Relaxed crystal structures

Sm3Ir (Pnma), relaxed in r2SCAN:
{"group": "Pnma", "cell": {"a": 7.28, "b": 9.674, "c": 6.478}, "sites": [["Sm", "4c", 0.0377, 0.25, 0.1402], ["Sm", "8d", 0.1724, 0.0655, 0.6755], ["Ir", "4c", 0.3815, 0.25, 0.9454]]}

PuIrGe2 (Immm), relaxed in r2SCAN:
{"group": "Immm", "cell": {"a": 4.334, "b": 8.9, "c": 16.09}, "sites": [["Pu", "4g", 0, 0.2403, 0], ["Pu", "4i", 0, 0, 0.2083], ["Ir", "8l", 0, 0.2477, 0.3547], ["Ge", "4i", 0, 0, 0.4235], ["Ge", "4j", 0.5, 0, 0.0773], ["Ge", "8l", 0, 0.343, 0.2]]}

Fe9Ir3B4 (Pm), relaxed in r2SCAN:
{"group": "Pm", "cell": {"a": 4.39, "b": 7.063, "c": 5.462, "beta": 90.26}, "sites": [["Fe", "1a", 0, 0, 0], ["Fe", "2c", 0.0279, 0.3001, 0.2977], ["Fe", "2c", 0.244, 0.3025, 0.8008], ["Fe", "2c", 0.5336, 0.1861, 0.1462], ["Fe", "2c", 0.7461, 0.1923, 0.658], ["Ir", "1a", 0.2583, 0, 0.5023], ["Ir", "1b", 0.5035, 0.5, 0.449], ["Ir", "1b", 0.7646, 0.5, 0.9502], ["B", "1a", 0.4616, 0, 0.8545], ["B", "1a", 0.7946, 0, 0.3627], ["B", "1b", 0.302, 0.5, 0.0933], ["B", "1b", 0.9684, 0.5, 0.592]]}
